Relaxed structures: Fm-3m Au(111) on Pnma BaSi2O5(100)

14 cells of Au(111) on 3 of BaSi2O5(100), with [2-31] along [010]; the film is strained by +3.1% and −0.4% in the plane and −1.8% along its normal. The learned potential PET-MAD placed the film on the substrate, for up to three pairs of terminations. DFT then relaxed up to 6 Å on each side of the interface, with the rest of the substrate held and the rest of the film rigid, and the same atoms of each slab alone.

The interface (Au70Ba18O90Si36), relaxed in r2SCAN+rVV10:
214
Lattice="0 7.658 0 -13.742 0 0 0 0 44.8" pbc="T T F"
Ba -10.48 1.917 6.937
Ba -5.899 1.917 6.937
Ba -1.319 1.917 6.937
O -12.558 0.407 7.283
O -7.978 0.407 7.283
O -3.397 0.407 7.283
O -12.557 3.424 7.286
O -7.977 3.424 7.286
O -3.396 3.424 7.286
O -13.538 5.745 8.258
O -8.957 5.745 8.258
O -4.376 5.745 8.258
Si -13.089 4.213 8.541
Si -8.508 4.213 8.541
Si -3.928 4.213 8.541
Si -13.089 7.277 8.54
Si -8.508 7.277 8.54
Si -3.927 7.277 8.54
O -9.861 0.405 9.068
O -5.281 0.405 9.068
O -0.7 0.405 9.068
O -9.865 3.428 9.067
O -5.284 3.428 9.067
O -0.703 3.428 9.067
O -12.154 4.273 9.892
O -7.573 4.273 9.892
O -2.992 4.273 9.892
O -12.15 7.214 9.888
O -7.569 7.214 9.888
O -2.988 7.214 9.888
Si -10.821 0.359 10.391
Si -6.241 0.359 10.391
Si -1.66 0.359 10.391
Si -10.823 3.472 10.391
Si -6.242 3.472 10.391
Si -1.661 3.472 10.391
O -11.264 1.915 10.671
O -6.683 1.915 10.671
O -2.103 1.915 10.671
O -10.244 4.107 11.711
O -5.664 4.107 11.711
O -1.083 4.107 11.711
O -10.244 7.38 11.711
O -5.664 7.38 11.711
O -1.083 7.38 11.711
Ba -12.746 5.743 12.282
Ba -8.165 5.743 12.282
Ba -3.584 5.743 12.282
Ba -10.158 1.914 13.457
Ba -5.577 1.914 13.457
Ba -0.996 1.914 13.457
O -12.659 0.278 14.027
O -8.078 0.278 14.027
O -3.498 0.278 14.027
O -12.659 3.551 14.027
O -8.078 3.551 14.027
O -3.498 3.551 14.027
O -11.594 5.743 15.049
O -7.013 5.743 15.049
O -2.433 5.743 15.049
Si -12.073 4.201 15.343
Si -7.493 4.201 15.343
Si -2.912 4.201 15.343
Si -12.073 7.286 15.343
Si -7.493 7.286 15.343
Si -2.912 7.286 15.343
O -10.752 0.453 15.839
O -6.171 0.453 15.839
O -1.591 0.453 15.839
O -10.752 3.376 15.839
O -6.171 3.376 15.839
O -1.591 3.376 15.839
O -13.042 4.282 16.659
O -8.462 4.282 16.659
O -3.881 4.282 16.659
O -13.042 7.205 16.659
O -8.462 7.205 16.659
O -3.881 7.205 16.659
Si -9.783 0.372 17.155
Si -5.202 0.372 17.155
Si -0.622 0.372 17.155
Si -9.783 3.457 17.155
Si -5.202 3.457 17.155
Si -0.622 3.457 17.155
O -9.304 1.914 17.449
O -4.723 1.914 17.449
O -0.142 1.914 17.449
O -10.369 4.107 18.471
O -5.788 4.107 18.471
O -1.207 4.107 18.471
O -10.369 7.38 18.471
O -5.788 7.38 18.471
O -1.207 7.38 18.471
Ba -12.448 5.743 19.041
Ba -7.867 5.743 19.041
Ba -3.287 5.743 19.041
Ba -10.455 1.914 20.216
Ba -5.875 1.914 20.216
Ba -1.294 1.914 20.216
O -12.578 0.287 20.771
O -7.983 0.278 20.764
O -3.395 0.283 20.772
O -12.562 3.549 20.766
O -7.993 3.54 20.772
O -3.406 3.547 20.766
O -13.592 5.742 21.831
O -9.007 5.741 21.831
O -4.423 5.746 21.828
Si -13.13 4.186 22.094
Si -8.55 4.184 22.101
Si -3.966 4.189 22.094
Si -13.133 7.299 22.099
Si -8.546 7.298 22.093
Si -3.962 7.302 22.099
O -9.86 0.461 22.608
O -5.279 0.46 22.611
O -0.698 0.455 22.638
O -9.864 3.372 22.629
O -5.28 3.373 22.614
O -0.702 3.365 22.607
O -12.151 4.24 23.401
O -7.564 4.243 23.401
O -2.981 4.253 23.395
O -12.139 7.232 23.394
O -7.564 7.241 23.396
O -2.983 7.243 23.407
Si -10.814 0.389 23.943
Si -6.235 0.392 23.945
Si -6.234 3.433 23.949
Si -1.655 3.439 23.943
Si -1.663 0.402 23.965
Si -10.827 3.428 23.957
O -11.31 1.905 24.227
O -6.721 1.912 24.227
O -2.153 1.923 24.228
O -10.307 4.196 25.237
O -5.7 4.207 25.217
O -1.111 4.211 25.208
O -10.275 7.27 25.207
O -5.701 7.272 25.209
O -1.138 7.303 25.251
Ba -12.787 5.748 25.499
Ba -8.209 5.737 25.507
Ba -3.634 5.742 25.507
Au -1.306 0.288 28.348
Au -12.103 0.852 28.433
Au -9.151 1.363 28.427
Au -6.202 1.934 28.427
Au -3.259 2.482 28.428
Au -0.309 3.01 28.394
Au -11.089 3.565 28.384
Au -8.175 4.082 28.532
Au -5.249 4.651 28.483
Au -2.243 5.192 28.547
Au -10.154 6.317 28.498
Au -7.157 6.874 28.541
Au -4.244 7.424 28.504
Au -13.082 5.756 28.656
Au -10.498 0.358 30.81
Au -7.546 0.918 30.814
Au -4.597 1.457 30.812
Au -1.65 1.986 30.775
Au -12.445 2.555 30.776
Au -9.525 3.062 30.814
Au -6.552 3.624 30.834
Au -3.616 4.169 30.821
Au -11.425 5.254 30.848
Au -8.516 5.823 30.829
Au -5.552 6.363 30.839
Au -2.605 6.934 30.808
Au -13.447 7.509 30.822
Au -0.671 4.69 30.868
Au -5.932 0.408 33.132
Au -2.987 0.955 33.132
Au -0.042 1.502 33.132
Au -10.84 2.049 33.132
Au -7.895 2.596 33.132
Au -4.95 3.143 33.132
Au -2.005 3.69 33.132
Au -12.803 4.237 33.132
Au -9.858 4.784 33.132
Au -6.913 5.331 33.132
Au -3.969 5.878 33.132
Au -1.024 6.425 33.132
Au -11.821 6.972 33.132
Au -8.876 7.519 33.132
Au -1.357 0.415 35.455
Au -12.155 0.962 35.455
Au -9.21 1.509 35.455
Au -6.265 2.056 35.455
Au -3.321 2.603 35.455
Au -0.376 3.15 35.455
Au -11.173 3.697 35.455
Au -8.229 4.244 35.455
Au -5.284 4.791 35.455
Au -2.339 5.338 35.455
Au -13.136 5.885 35.455
Au -10.192 6.432 35.455
Au -7.247 6.979 35.455
Au -4.302 7.526 35.455
Au -10.524 0.424 37.829
Au -7.579 0.971 37.829
Au -4.635 1.518 37.829
Au -1.69 2.065 37.829
Au -12.487 2.612 37.829
Au -9.542 3.159 37.829
Au -6.598 3.706 37.829
Au -3.653 4.253 37.829
Au -0.708 4.8 37.829
Au -11.506 5.347 37.829
Au -8.561 5.894 37.829
Au -5.616 6.441 37.829
Au -2.671 6.988 37.829
Au -13.469 7.535 37.829

The strained slab of Fm-3m Au(111) alone (Au70), relaxed in r2SCAN+rVV10:
70
Lattice="0 7.658 0 -13.742 0 0 0 0 22.4" pbc="T T F"
Au -1.288 0.282 6.545
Au -12.086 0.829 6.545
Au -9.141 1.375 6.545
Au -6.196 1.922 6.545
Au -3.251 2.47 6.545
Au -0.307 3.017 6.545
Au -11.104 3.563 6.545
Au -8.159 4.11 6.545
Au -5.215 4.659 6.546
Au -2.269 5.205 6.545
Au -13.067 5.752 6.545
Au -10.122 6.298 6.545
Au -7.179 6.845 6.545
Au -4.233 7.394 6.545
Au -10.471 0.324 8.889
Au -7.526 0.871 8.889
Au -4.582 1.418 8.889
Au -1.637 1.965 8.889
Au -12.434 2.512 8.889
Au -9.489 3.058 8.889
Au -6.545 3.606 8.889
Au -3.6 4.152 8.889
Au -0.655 4.7 8.889
Au -11.452 5.247 8.889
Au -8.508 5.793 8.889
Au -5.564 6.341 8.889
Au -2.619 6.887 8.889
Au -13.416 7.435 8.889
Au -5.915 0.361 11.2
Au -2.971 0.908 11.2
Au -0.026 1.455 11.2
Au -10.823 2.002 11.2
Au -7.879 2.549 11.2
Au -4.934 3.096 11.2
Au -1.989 3.643 11.2
Au -12.787 4.19 11.2
Au -9.842 4.737 11.2
Au -6.897 5.284 11.2
Au -3.952 5.831 11.2
Au -1.008 6.378 11.2
Au -11.805 6.925 11.2
Au -8.86 7.472 11.2
Au -1.341 0.367 13.523
Au -12.139 0.914 13.523
Au -9.194 1.461 13.523
Au -6.249 2.008 13.523
Au -3.304 2.555 13.523
Au -0.36 3.102 13.523
Au -11.157 3.649 13.523
Au -8.212 4.196 13.523
Au -5.268 4.743 13.523
Au -2.323 5.29 13.523
Au -13.12 5.837 13.523
Au -10.175 6.384 13.523
Au -7.231 6.931 13.523
Au -4.286 7.478 13.523
Au -10.508 0.376 15.898
Au -7.563 0.923 15.898
Au -4.618 1.47 15.898
Au -1.674 2.017 15.898
Au -12.471 2.564 15.898
Au -9.526 3.111 15.898
Au -6.581 3.658 15.898
Au -3.637 4.205 15.898
Au -0.692 4.752 15.898
Au -11.489 5.299 15.898
Au -8.544 5.846 15.898
Au -5.6 6.393 15.898
Au -2.655 6.94 15.898
Au -13.452 7.487 15.898
